Relaxed surfaces of CdP4 (P21/c)

Miller indices refer to the conventional cell with roughly a = 5.3 Å, b = 5.2 Å, c = 7.7 Å, beta = 99.5°. A slab's termination, or an adsorbate's site, needn't be the most stable one. Unless it was free, the lattice is the bulk crystal's, which may come from another functional.

A (100) slab (6 Cd and 24 P atoms), relaxed in r2SCAN+rVV10 with the first 10 atoms held:
30
Lattice="5.1521 0 0 0 7.6331 0 0 0 28.5905" pbc="T T F"
Cd 0 0.861 12.378
Cd 2.576 4.678 12.378
P 1.079 2.976 13.733
P 1.497 6.792 13.733
P 3.11 0.444 14.444
P 4.618 4.26 14.444
P 2.042 2.139 15.501
P 0.534 5.956 15.501
P 3.655 3.424 16.212
P 4.073 7.241 16.212
Cd 4.832 0.201 7.396
Cd 2.896 4.017 7.396
P 1.15 2.203 8.38
P 1.426 6.02 8.38
P 4.683 3.428 9.242
P 3.046 7.245 9.242
P 2.015 1.351 10.221
P 0.561 5.168 10.221
P 3.663 2.566 10.974
P 4.065 6.383 10.974
Cd 5.059 1.702 17.7
Cd 2.669 5.518 17.7
P 1.064 3.796 18.906
P 1.512 7.613 18.906
P 3.123 1.259 19.651
P 4.605 5.076 19.651
P 2.066 2.956 20.677
P 0.51 6.773 20.677
P 4.059 0.393 21.413
P 3.669 4.21 21.413
